Computed properties of BaSr3Ir2O9 (P-3m1)

BaSr3Ir2O9 was built from Ba4Ir2O9 (P-3m1; itself a constructed crystal) by replacing 75% of the Ba by Sr in an ordered pattern.

We optimised the atoms and lattice with plane-wave r2SCAN in VASP, keeping the symmetry. For comparison we relaxed it with PBEsol (VASP) and the machine-learned potential MACE-MPA-0.

Computing times, on virtual CPUs of a shared AMD EPYC server
Method | k-points | One run
r2SCAN (VASP) | 7×7×4 | 2 min on 16 CPUs
PBEsol (VASP) | 7×7×4 | 3.4 min on 8 CPUs
HSE06 (VASP) | 4×4×2 | 26 min on 16 CPUs
MACE-MPA-0 | n/a | under 1 s on 1 CPU
One run is the wall time to compute the 15-atom cell from scratch, at fixed geometry with those k-points, plus any analysis of its bands, orbitals and charges, which differs between methods.

A machine-learned potential finds that this structure, once disturbed, distorts and gains at least 31 meV per atom. The density of states is a broadened average over interpolated bands, and can be 20% or more from the value at the Fermi level itself. Bulk BaSr3Ir2O9 was computed with parallel spins. At its relaxed geometry under PBEsol, one antiparallel start ends about 85 meV per magnetic atom higher, and no other order was tried.

data_BaSr3Ir2O9
_symmetry_space_group_name_H-M 'P-3m1'
_symmetry_Int_Tables_number 164
_cell_length_a 5.681
_cell_length_b 5.681
_cell_length_c 8.372
_cell_angle_alpha 90
_cell_angle_beta 90
_cell_angle_gamma 120
loop_
_atom_site_label
_atom_site_fract_x
_atom_site_fract_y
_atom_site_fract_z
O1 0 0.5 0
O2 0.3439 0.1719 0.2703
Sr1 0 0 0
Ba1 0 0 0.5
Sr2 0.3333 0.6667 0.239
Ir1 0.6667 0.3333 0.1455

Property | r2SCAN | PBEsol | MACE-MPA-0
Formation energy (eV/atom) | −2.047 | −1.917 | −1.964
Spin moment per atom (μB) | 0.27 | 0.26 | n/a
Volume per atom (Å³) | 15.60 | 15.28 | 16.22
Bulk modulus (GPa) | n/a | n/a | 80
Density of states within 0.4 eV of E_F (states/eV per atom) | 0.28 | 0.46 | n/a

It has no band gap in r2SCAN, and the states at the Fermi level are mainly Ir d and O p.

At 0 K, MACE-MPA-0 finds it unstable, with imaginary vibration at the zone centre (down to 179i cm⁻¹).